Relaxed surfaces of Ti3NO (C2/m)

Miller indices refer to the conventional cell with roughly a = 5.1 Å, b = 8.9 Å, c = 5.1 Å, beta = 109.5°. A slab's termination, or an adsorbate's site, needn't be the most stable one. Unless it was free, the lattice is the bulk crystal's, which may come from another functional.

A (131) slab (10 N, 10 O and 30 Ti atoms), relaxed in r2SCAN:
50
Lattice="6.6551 0 0 -2.6841 7.9902 0 0 0 23.2253" pbc="T T F"
O 0.405 2.347 7.229
N -0.939 6.365 7.242
N 4.317 3.675 7.293
O 2.968 7.666 7.258
Ti 1.031 0.309 7.481
Ti 5.097 1.771 7.539
Ti -0.382 4.361 7.483
Ti 3.837 5.677 7.527
Ti 0.974 7.002 7.526
Ti 2.356 3.01 7.569
Ti 2.996 7.693 9.422
Ti 3.103 1.015 9.491
N 5.087 1.699 9.535
Ti 0.445 2.316 9.51
Ti 4.458 3.698 9.462
Ti 1.642 5.032 9.544
Ti -0.967 6.418 9.481
N 1.045 7.02 9.501
O 2.462 3.058 9.581
O 3.686 5.68 9.571
Ti 0.983 6.996 11.524
O 3.134 1.061 11.627
Ti 5.149 1.673 11.56
N 0.406 2.357 11.594
Ti 2.347 3.048 11.646
Ti -0.226 4.355 11.58
N 1.715 5.045 11.631
O -1.013 6.342 11.599
Ti 1.139 0.407 11.701
Ti 3.627 5.729 11.665
O -0.341 4.345 13.644
N 1.076 0.383 13.725
Ti 3.088 0.985 13.744
O 5.09 1.723 13.654
Ti 0.479 2.37 13.681
Ti 1.676 5.087 13.715
N 3.689 5.703 13.69
Ti -0.982 6.388 13.734
Ti 4.318 3.704 13.764
Ti 3.097 7.7 13.803
Ti 1.147 0.4 15.7
Ti 4.94 1.726 15.698
Ti 2.503 3.041 15.742
Ti -0.235 4.393 15.656
Ti 3.68 5.632 15.686
Ti 1.091 7.093 15.744
N 4.459 3.727 15.933
N 3.06 1.037 15.983
O 1.716 5.055 15.997
O 3.124 7.726 15.967

A (10-1) slab (10 N, 10 O and 30 Ti atoms), relaxed in r2SCAN:
50
Lattice="5.915 0 0 0 8.9708 0 0 0 23.1724" pbc="T T F"
N 0.013 1.493 7.214
O 2.98 1.503 7.194
N 0.013 7.478 7.214
O 2.98 7.468 7.194
Ti 1.44 0 7.447
Ti 4.52 0 7.423
Ti 1.475 2.849 7.54
Ti 4.47 2.863 7.53
Ti 1.475 6.121 7.54
Ti 4.47 6.108 7.53
Ti 0.002 1.483 9.457
Ti 2.977 1.493 9.472
N 4.452 2.978 9.516
Ti 3.012 4.485 9.548
N 4.452 5.993 9.516
Ti 0.002 7.488 9.457
Ti 2.977 7.478 9.472
O 1.483 3.01 9.552
Ti 5.877 4.485 9.562
O 1.483 5.96 9.552
Ti 4.418 2.898 11.544
Ti 4.418 6.072 11.544
Ti 1.533 0 11.594
Ti 4.405 0 11.579
O 0.011 1.448 11.586
N 2.969 1.453 11.586
Ti 1.52 2.898 11.629
Ti 1.52 6.072 11.629
O 0.011 7.523 11.586
N 2.969 7.518 11.586
O 4.455 3.01 13.621
Ti 0.06 4.485 13.611
Ti 2.925 4.485 13.625
O 4.455 5.96 13.621
Ti 0.02 1.483 13.716
Ti 2.961 1.493 13.701
N 1.486 2.978 13.657
N 1.486 5.993 13.657
Ti 0.02 7.488 13.716
Ti 2.961 7.478 13.701
Ti 4.463 2.849 15.633
Ti 1.468 2.863 15.642
Ti 1.468 6.108 15.642
Ti 4.463 6.121 15.633
Ti 1.417 0 15.75
Ti 4.497 0 15.726
N 0.009 1.493 15.958
O 2.958 1.503 15.978
N 0.009 7.478 15.958
O 2.958 7.468 15.978

A (001) slab (6 N, 6 O and 18 Ti atoms), relaxed in r2SCAN with the first 10 atoms held:
30
Lattice="5.1421 0 0 2.5711 4.4854 0 0 0 28.012" pbc="T T F"
O 5.083 1.476 12.198
O 2.512 3.01 12.198
Ti 0.825 0 13.43
Ti 3.364 1.538 13.454
Ti 5.935 2.948 13.454
N 1.636 1.471 14.622
N 4.207 3.015 14.622
Ti 2.446 0 15.814
Ti 5.05 1.538 15.79
Ti 2.479 2.948 15.79
O 1.587 1.406 7.576
O 4.159 3.079 7.576
Ti 5.06 1.647 8.488
Ti 2.489 2.839 8.488
Ti 2.572 0 8.603
N 3.36 1.497 9.751
N 5.931 2.989 9.751
Ti 4.213 0 10.914
Ti 1.655 1.575 10.96
Ti 4.226 2.911 10.96
O 3.343 1.454 17.044
O 5.914 3.031 17.044
Ti 4.245 0 18.324
Ti 1.666 1.586 18.301
Ti 4.237 2.9 18.301
N 5.126 1.461 19.487
N 2.555 3.024 19.487
Ti 1.044 0 20.442
Ti 3.483 1.645 20.696
Ti 6.055 2.841 20.696

A (11-1) slab (6 N, 6 O and 18 Ti atoms), relaxed in r2SCAN:
30
Lattice="5.17 0 0 -1.6853 5.6698 0 0 0 24.8749" pbc="T T F"
Ti 0.448 0.139 7.615
Ti -0.424 2.916 7.574
N 1.308 1.922 7.854
O 0.478 4.739 7.888
Ti 2.908 0.908 8.576
Ti 2.089 3.633 8.557
N 3.826 2.665 9.29
O 2.947 5.496 9.294
Ti 0.387 1.652 9.876
Ti -0.468 4.459 9.887
Ti 3.071 2.472 11.156
Ti 2.232 5.249 11.203
O -0.388 1.415 11.819
N -1.23 4.239 11.812
Ti 1.331 0.331 12.434
Ti 0.465 3.253 12.441
O 2.184 2.169 13.056
N 1.341 5.015 13.063
Ti 3.895 1.112 13.719
Ti 3.05 4.005 13.672
Ti 1.41 1.932 14.998
Ti 0.58 4.794 14.988
N 3.141 0.919 15.585
O 2.334 3.758 15.581
Ti 4.058 2.676 16.299
Ti 3.192 5.621 16.318
N 0.488 1.662 17.021
O -0.367 4.515 16.987
Ti 2.221 0.668 17.301
Ti 1.349 3.445 17.26
